Relaxed structures: Im-3m Mo(110) on R-3c Al2O3(01-12)

10 cells of Mo(110) on 3 of Al2O3(01-12), with [3-31] along [20-2-1]; the film is strained by +4.5% and −0.5% in the plane and −1.6% along its normal. The learned potential PET-MAD placed the film on the substrate, for up to three pairs of terminations. DFT then relaxed up to 6 Å on each side of the interface, with the rest of the substrate held and the rest of the film rigid, and the same atoms of each slab alone.

The interface (Al60Mo60O90), relaxed in r2SCAN+rVV10:
210
Lattice="4.7491 5.1145 0 -9.4981 5.1145 0 0 0 43.2" pbc="T T F"
O -1.608 1.017 7.188
O -5.515 3.575 7.189
O -0.766 3.575 7.189
O -6.357 6.132 7.188
O -1.608 6.132 7.188
O -5.515 8.689 7.189
Al -0.135 0.123 7.596
Al -2.239 2.68 7.596
Al -4.884 5.237 7.596
Al -0.135 5.237 7.596
Al -6.988 7.795 7.596
Al -2.239 7.795 7.596
O 0.93 1.597 8.102
O -3.304 4.154 8.102
O 1.445 4.154 8.102
O -3.819 6.712 8.102
O 0.93 6.712 8.102
O -3.304 9.268 8.102
Al -4.731 3.032 8.878
Al 0.019 3.032 8.878
Al -7.141 5.589 8.877
Al -2.392 5.589 8.877
Al 2.357 5.589 8.877
Al -4.731 8.146 8.878
O -1.639 2.291 9.327
O -5.484 4.849 9.328
O -0.735 4.849 9.328
O 4.014 4.849 9.328
O -6.388 7.406 9.327
O -1.639 7.406 9.327
O -4.013 3.118 10.604
O 0.736 3.118 10.604
O -7.86 5.676 10.603
O -3.111 5.676 10.603
O 1.638 5.676 10.603
O -4.013 8.232 10.604
Al -2.373 2.348 10.989
Al -4.75 4.905 10.99
Al -0.001 4.905 10.99
Al -7.122 7.462 10.989
Al -2.373 7.463 10.989
Al -4.75 10.02 10.99
O -0.92 1.233 11.697
O -6.203 3.791 11.697
O -1.454 3.791 11.697
O 3.295 3.791 11.697
O -5.669 6.348 11.697
O -0.92 6.348 11.697
Al -4.749 2.676 12.405
Al 0 2.676 12.405
Al -7.124 5.233 12.405
Al -2.375 5.233 12.405
Al 2.375 5.233 12.405
Al -4.749 7.79 12.405
O -3.102 1.909 12.761
O 1.647 1.909 12.761
O -4.022 4.466 12.761
O 0.727 4.466 12.761
O -3.102 7.023 12.761
O -4.022 9.58 12.761
O -0.727 2.763 14.106
O -6.396 5.32 14.106
O -1.647 5.32 14.106
O 3.102 5.32 14.106
O -5.476 7.878 14.106
O -0.727 7.878 14.106
Al -2.374 1.996 14.461
Al -4.749 4.553 14.461
Al 0 4.553 14.461
Al -7.124 7.11 14.461
Al -2.374 7.11 14.461
Al -4.749 9.668 14.461
O -3.295 3.438 15.169
O 1.454 3.438 15.169
O -8.578 5.995 15.169
O -3.829 5.995 15.169
O 0.92 5.995 15.169
O -3.295 8.553 15.169
Al 0 2.323 15.877
Al -7.124 4.881 15.877
Al -2.374 4.881 15.877
Al 2.374 4.881 15.877
Al -4.749 7.438 15.877
Al 0 7.438 15.877
O -1.647 1.556 16.232
O -5.476 4.113 16.232
O -0.727 4.113 16.232
O -6.396 6.671 16.232
O -1.647 6.671 16.232
O -5.476 9.228 16.232
O -4.022 2.411 17.578
O 0.727 2.411 17.578
O -7.851 4.968 17.578
O -3.102 4.968 17.578
O 1.647 4.968 17.578
O -4.022 7.525 17.578
Al -2.375 1.643 17.933
Al -4.749 4.201 17.933
Al 0 4.201 17.933
Al -7.124 6.758 17.933
Al -2.374 6.758 17.933
Al -4.749 9.315 17.933
O -0.919 0.528 18.64
O -1.457 3.086 18.641
O -5.671 5.638 18.639
O -0.919 5.641 18.645
O -6.205 8.199 18.634
O -1.455 8.196 18.645
Al -2.375 4.524 19.349
Al 2.37 4.523 19.348
Al -4.751 7.083 19.34
Al 0 1.968 19.355
Al -7.122 4.528 19.351
Al -0.001 7.081 19.351
O -4.024 3.756 19.713
O 0.726 3.753 19.718
O -7.851 6.314 19.728
O -3.105 6.314 19.702
O 1.642 6.317 19.711
O -4.018 8.878 19.711
O -0.729 2.049 21.045
O -6.397 4.588 21.05
O 3.099 4.596 21.033
O -5.468 7.157 21.022
O -1.657 4.622 21.055
O -0.739 7.161 21.067
Al -4.755 3.84 21.407
Al -0.024 3.838 21.423
Al -7.111 6.414 21.43
Al -2.373 6.387 21.395
Al 2.37 6.392 21.413
Al -4.751 8.959 21.404
O -3.337 2.725 22.131
O -3.816 5.281 22.122
O 0.9 5.271 22.12
O -3.269 7.825 22.126
O 1.441 2.721 22.187
O -8.569 5.286 22.183
Al -7.117 4.215 22.827
Al 2.405 4.187 22.843
Al -0.018 6.734 22.831
Al -4.728 6.751 22.812
Al -0.04 1.654 22.881
Al -2.406 4.179 22.87
O -6.306 5.89 23.126
O 3.098 5.911 23.126
O -5.461 8.463 23.107
O -0.827 3.333 23.16
O -5.531 3.31 23.28
O -1.625 5.872 23.303
Mo -4.128 3.283 25.2
Mo -3.087 5.735 25.216
Mo 2.493 5.712 25.222
Mo -5.051 8.342 25.211
Mo -1.208 3.145 25.29
Mo -5.974 5.83 25.272
Mo -2.141 8.284 25.338
Mo 1.57 3.166 25.391
Mo -8.784 5.7 25.411
Mo -0.29 5.738 25.371
Mo -3.14 1.894 27.39
Mo -0.319 1.866 27.422
Mo -7.865 4.433 27.422
Mo -2.212 4.436 27.388
Mo 0.658 4.422 27.414
Mo -5.003 4.462 27.374
Mo 3.502 4.456 27.398
Mo -6.901 7.014 27.413
Mo -4.066 7.016 27.393
Mo -1.217 6.992 27.406
Mo -4.084 3.165 29.585
Mo -1.249 3.167 29.596
Mo 1.609 3.16 29.599
Mo -8.837 5.727 29.599
Mo -5.973 5.727 29.594
Mo -3.137 5.728 29.588
Mo -0.3 5.725 29.592
Mo 2.551 5.722 29.591
Mo -5.034 8.283 29.592
Mo -2.179 8.291 29.591
Mo -3.134 1.886 31.776
Mo -0.284 1.886 31.776
Mo -7.883 4.444 31.776
Mo -5.034 4.444 31.776
Mo -2.184 4.444 31.776
Mo 0.665 4.444 31.776
Mo 3.515 4.443 31.776
Mo -6.933 7.001 31.776
Mo -4.084 7.001 31.776
Mo -1.234 7.001 31.776
Mo -4.08 3.164 33.986
Mo -1.23 3.164 33.986
Mo 1.619 3.164 33.986
Mo -8.829 5.721 33.986
Mo -5.979 5.721 33.986
Mo -3.13 5.721 33.986
Mo -0.28 5.721 33.986
Mo 2.569 5.721 33.986
Mo -5.029 8.279 33.986
Mo -2.18 8.279 33.986
Mo -3.129 1.886 36.046
Mo -0.28 1.886 36.046
Mo -7.878 4.444 36.046
Mo -5.029 4.444 36.046
Mo -2.179 4.444 36.046
Mo 0.67 4.443 36.046
Mo 3.519 4.443 36.046
Mo -6.929 7.001 36.046
Mo -4.079 7.001 36.046
Mo -1.23 7.001 36.046

The strained slab of Im-3m Mo(110) alone (Mo60), relaxed in r2SCAN+rVV10:
60
Lattice="4.7491 5.1145 0 -9.4981 5.1145 0 0 0 24" pbc="T T F"
Mo -4.103 3.124 6.631
Mo -1.253 3.124 6.631
Mo 1.596 3.124 6.631
Mo -8.852 5.682 6.631
Mo -6.002 5.682 6.631
Mo -3.153 5.682 6.631
Mo -0.303 5.682 6.631
Mo 2.546 5.682 6.631
Mo -5.053 8.239 6.631
Mo -2.203 8.239 6.631
Mo -3.153 1.846 8.689
Mo -0.303 1.846 8.689
Mo -7.902 4.403 8.689
Mo -5.053 4.403 8.689
Mo -2.203 4.403 8.689
Mo 0.646 4.403 8.689
Mo 3.496 4.403 8.689
Mo -6.952 6.96 8.689
Mo -4.103 6.96 8.689
Mo -1.253 6.96 8.689
Mo -4.103 3.124 10.896
Mo -1.254 3.124 10.896
Mo 1.596 3.124 10.896
Mo -8.852 5.681 10.896
Mo -6.003 5.681 10.896
Mo -3.153 5.681 10.896
Mo -0.304 5.681 10.896
Mo 2.546 5.681 10.896
Mo -5.053 8.239 10.896
Mo -2.203 8.239 10.896
Mo -3.153 1.846 13.08
Mo -0.304 1.846 13.08
Mo -7.902 4.403 13.08
Mo -5.053 4.403 13.08
Mo -2.203 4.403 13.08
Mo 0.646 4.403 13.08
Mo 3.496 4.403 13.08
Mo -6.952 6.96 13.08
Mo -4.103 6.96 13.08
Mo -1.253 6.96 13.08
Mo -4.099 3.124 15.29
Mo -1.249 3.124 15.29
Mo 1.6 3.124 15.29
Mo -8.848 5.681 15.29
Mo -5.998 5.681 15.29
Mo -3.149 5.681 15.29
Mo -0.299 5.681 15.29
Mo 2.55 5.681 15.29
Mo -5.049 8.238 15.29
Mo -2.199 8.238 15.29
Mo -3.149 1.846 17.35
Mo -0.299 1.846 17.35
Mo -7.898 4.403 17.35
Mo -5.048 4.403 17.35
Mo -2.199 4.403 17.35
Mo 0.651 4.403 17.35
Mo 3.5 4.403 17.35
Mo -6.948 6.96 17.35
Mo -4.098 6.96 17.35
Mo -1.249 6.96 17.35
